Relaxed surfaces of AlZnTi6 (P-6m2)

Miller indices refer to the conventional cell with roughly a = 5.7 Å, c = 4.6 Å. A slab's termination, or an adsorbate's site, needn't be the most stable one. Unless it was free, the lattice is the bulk crystal's, which may come from another functional.

A (0001) slab (6 Al, 36 Ti and 6 Zn atoms), relaxed in r2SCAN with the first 16 atoms held:
48
Lattice="5.748 0 0 0 9.8425 0 0 0 26.3343" pbc="T T F"
Ti 1.476 0.839 12.004
Ti 4.272 0.839 12.004
Al 0 3.282 12.004
Ti 2.874 3.281 12.004
Ti 1.398 5.76 12.004
Ti 4.35 5.76 12.004
Ti 0 8.203 12.004
Al 2.874 8.204 12.004
Zn 2.874 1.642 14.331
Ti 0 1.658 14.331
Ti 1.388 4.072 14.331
Ti 4.36 4.072 14.331
Zn 0 6.563 14.331
Ti 2.874 6.58 14.331
Ti 1.486 8.993 14.331
Ti 4.262 8.993 14.331
Al 0 3.274 7.341
Al 2.874 8.195 7.341
Ti 1.499 0.854 7.447
Ti 4.249 0.854 7.447
Ti 2.874 3.235 7.434
Ti 1.375 5.775 7.447
Ti 4.373 5.775 7.447
Ti 0 8.157 7.434
Ti 1.391 4.074 9.639
Ti 4.357 4.074 9.639
Ti 1.483 8.995 9.639
Ti 4.265 8.995 9.639
Zn 2.874 1.646 9.7
Ti 0 1.655 9.661
Zn 0 6.568 9.7
Ti 2.874 6.577 9.661
Al 0 3.287 16.645
Al 2.874 8.208 16.645
Ti 1.476 0.833 16.682
Ti 4.272 0.833 16.682
Ti 2.874 3.316 16.735
Ti 1.398 5.754 16.682
Ti 4.35 5.754 16.682
Ti 0 8.237 16.735
Ti 0 1.639 18.856
Zn 2.874 1.631 18.928
Ti 1.332 4.076 18.948
Ti 4.416 4.076 18.948
Zn 0 6.552 18.928
Ti 2.874 6.56 18.856
Ti 1.542 8.998 18.948
Ti 4.206 8.998 18.948

A (10-10) slab (4 Al, 24 Ti and 4 Zn atoms, net moment 0.4 μB), relaxed in r2SCAN with the first 16 atoms held:
32
Lattice="4.6537 0 0 0 5.748 0 0 0 32.7622" pbc="T T F"
Ti 0 0 12.271
Al 0 2.874 12.272
Ti 2.327 1.486 13.062
Ti 2.327 4.262 13.062
Ti 0 1.476 14.75
Ti 0 4.272 14.75
Ti 2.327 0 15.57
Zn 2.327 2.874 15.553
Al 0 0 17.194
Ti 0 2.874 17.193
Ti 2.327 1.388 17.983
Ti 2.327 4.36 17.983
Ti 0 1.398 19.671
Ti 0 4.35 19.671
Zn 2.327 0 20.475
Ti 2.327 2.874 20.491
Al 0 0 7.348
Ti 0 2.874 7.385
Ti 2.327 1.38 8.193
Ti 2.327 4.368 8.193
Ti 0 1.393 9.817
Ti 0 4.355 9.817
Zn 2.327 0 10.64
Ti 2.327 2.874 10.652
Ti 0 0 22.114
Al 0 2.874 22.119
Ti 2.327 1.469 22.923
Ti 2.327 4.28 22.923
Ti 0 1.476 24.555
Ti 0 4.272 24.555
Zn 2.327 2.874 25.296
Ti 2.327 0 25.392

A (20-21) slab (10 Al, 60 Ti and 10 Zn atoms), relaxed in r2SCAN with the first 16 atoms held:
80
Lattice="10.9393 0 0 -3.0203 10.9906 0 0 0 23.87" pbc="T T F"
Ti 0.735 4.629 11.73
Ti -0.775 10.124 11.73
Ti 1.51 1.85 11.751
Al 6.98 1.851 11.752
Ti 6.245 4.6 11.789
Ti 0 7.346 11.751
Al 5.47 7.347 11.752
Ti 4.735 10.095 11.789
Ti 4.271 2.54 12.14
Ti 9.689 2.577 12.066
Ti 3.49 5.348 12.124
Zn 8.96 5.334 12.117
Ti 2.761 8.035 12.14
Ti 8.179 8.072 12.066
Ti 1.98 10.844 12.124
Zn 7.449 10.829 12.117
Al 3.862 3.982 7.393
Al 2.352 9.477 7.393
Ti 4.787 1.296 7.457
Ti 10.126 1.297 7.481
Ti 9.47 4.04 7.494
Ti 3.277 6.791 7.457
Ti 8.615 6.792 7.481
Ti 7.96 9.535 7.494
Ti 6.564 4.729 7.724
Ti 5.054 10.225 7.724
Ti 1.982 1.985 7.801
Zn 7.478 2.02 7.835
Ti 1.235 4.748 7.803
Ti 0.472 7.48 7.801
Zn 5.968 7.515 7.835
Ti -0.276 10.243 7.803
Ti 6.176 0.187 9.507
Ti 5.431 2.92 9.51
Ti 4.666 5.682 9.507
Ti 3.921 8.415 9.51
Ti 0.786 0.207 9.637
Al -0.002 2.939 9.571
Ti -0.725 5.703 9.637
Al -1.512 8.434 9.571
Zn 3.495 0.916 9.931
Ti 8.993 0.924 9.924
Ti 2.679 3.635 9.891
Ti 8.245 3.664 9.917
Zn 1.985 6.411 9.931
Ti 7.482 6.419 9.924
Ti 1.169 9.13 9.891
Ti 6.734 9.159 9.917
Al 3.025 0.775 13.94
Al 1.515 6.27 13.94
Ti 8.473 0.754 13.953
Ti 2.335 3.543 13.977
Ti 7.71 3.512 13.967
Ti 6.962 6.249 13.953
Ti 0.825 9.038 13.977
Ti 6.2 9.007 13.967
Ti 5.718 1.479 14.225
Ti 4.208 6.975 14.225
Ti 0.336 1.461 14.347
Ti -0.445 4.281 14.319
Zn 5.011 4.251 14.301
Ti -1.175 6.956 14.347
Zn 3.501 9.746 14.301
Ti -1.955 9.777 14.319
Ti 3.784 2.427 16.084
Ti 9.402 2.435 16.123
Ti 3.046 5.23 16.076
Al 8.499 5.164 16.128
Ti 2.274 7.922 16.084
Ti 7.892 7.93 16.123
Ti 1.535 10.725 16.076
Al 6.988 10.659 16.128
Ti 1.782 0.434 16.416
Ti 7.348 0.4 16.393
Zn 1.131 3.217 16.353
Ti 6.488 3.156 16.385
Ti 0.272 5.929 16.416
Ti 5.838 5.896 16.393
Zn -0.379 8.712 16.353
Ti 4.978 8.652 16.385

A (30-31) slab (14 Al, 84 Ti and 14 Zn atoms), relaxed in r2SCAN with the first 48 atoms held:
112
Lattice="11.398 0 0 2.8987 14.8173 0 0 0 24.9269" pbc="T T F"
Ti 1.468 4.67 10.499
Ti 4.283 4.662 10.522
Ti 7.167 4.67 10.499
Ti 9.982 4.662 10.522
Zn 2.867 7.131 10.522
Zn 8.566 7.131 10.522
Ti 5.715 7.151 10.468
Ti 11.414 7.151 10.468
Ti 1.432 1.912 11.31
Ti 4.216 1.906 11.327
Ti 7.131 1.912 11.31
Ti 9.915 1.906 11.327
Ti 2.879 14.249 11.341
Ti 8.578 14.249 11.341
Al 5.733 14.263 11.302
Al 11.432 14.263 11.302
Ti 5.715 11.536 12.027
Ti 11.414 11.536 12.027
Ti 4.283 9.047 12.081
Ti 9.982 9.047 12.081
Ti 7.167 9.055 12.058
Ti 12.866 9.055 12.058
Zn 2.867 11.516 12.081
Zn 8.566 11.516 12.081
Al 2.834 3.83 12.861
Ti 5.679 3.816 12.9
Al 8.533 3.83 12.861
Ti 11.378 3.816 12.9
Ti 1.432 6.297 12.869
Ti 4.216 6.291 12.886
Ti 7.131 6.297 12.869
Ti 9.915 6.291 12.886
Ti 2.816 1.103 13.586
Zn 5.668 1.084 13.64
Ti 8.515 1.103 13.586
Zn 11.367 1.084 13.64
Ti 4.283 13.432 13.64
Ti 7.167 13.44 13.617
Ti 9.982 13.432 13.64
Ti 12.866 13.44 13.617
Al 2.834 8.215 14.42
Al 8.533 8.215 14.42
Ti 4.216 10.676 14.445
Ti 7.131 10.682 14.427
Ti 9.915 10.676 14.445
Ti 12.83 10.682 14.427
Ti 5.679 8.201 14.459
Ti 11.378 8.201 14.459
Ti 7.014 10.703 7.443
Ti 12.713 10.703 7.443
Ti 2.823 13.416 7.424
Ti 8.522 13.416 7.424
Zn 5.685 13.166 7.542
Zn 11.384 13.166 7.542
Ti 4.112 10.848 7.646
Ti 9.811 10.848 7.646
Al 5.738 5.573 8.215
Al 11.437 5.573 8.215
Ti 4.301 7.96 8.246
Ti 7.154 7.976 8.247
Ti 10 7.96 8.246
Ti 12.853 7.976 8.247
Ti 2.899 5.443 8.308
Ti 8.598 5.443 8.308
Ti 5.714 2.826 8.896
Ti 11.413 2.826 8.896
Ti 1.415 0.336 8.98
Ti 4.243 0.277 9.02
Ti 7.114 0.336 8.98
Ti 9.942 0.277 9.02
Zn 2.867 2.744 9.07
Zn 8.566 2.744 9.07
Al 5.712 9.877 9.748
Al 11.411 9.877 9.748
Ti 7.165 12.289 9.694
Ti 12.864 12.289 9.694
Ti 2.892 9.842 9.844
Ti 8.591 9.842 9.844
Ti 4.316 12.349 9.797
Ti 10.015 12.349 9.797
Ti 2.796 5.499 15.109
Ti 8.495 5.499 15.109
Ti 1.353 2.995 15.154
Ti 7.052 2.995 15.154
Ti 4.219 3.058 15.24
Ti 9.918 3.058 15.24
Zn 5.675 5.473 15.193
Zn 11.374 5.473 15.193
Ti 4.3 0.274 15.897
Ti 9.999 0.274 15.897
Ti 1.38 0.194 16.007
Ti 7.079 0.194 16.007
Ti 5.688 12.499 16.02
Ti 11.387 12.499 16.02
Al 2.844 12.584 15.965
Al 8.543 12.584 15.965
Zn 5.677 9.768 16.624
Zn 11.376 9.768 16.624
Ti 4.222 7.382 16.696
Ti 7.116 7.363 16.709
Ti 9.921 7.382 16.696
Ti 12.815 7.363 16.709
Ti 2.815 9.853 16.672
Ti 8.514 9.853 16.672
Ti 1.511 4.506 17.36
Ti 7.21 4.506 17.36
Ti 2.817 2.056 17.508
Ti 8.516 2.056 17.508
Al 5.678 2.186 17.504
Al 11.377 2.186 17.504
Ti 4.371 4.673 17.501
Ti 10.07 4.673 17.501
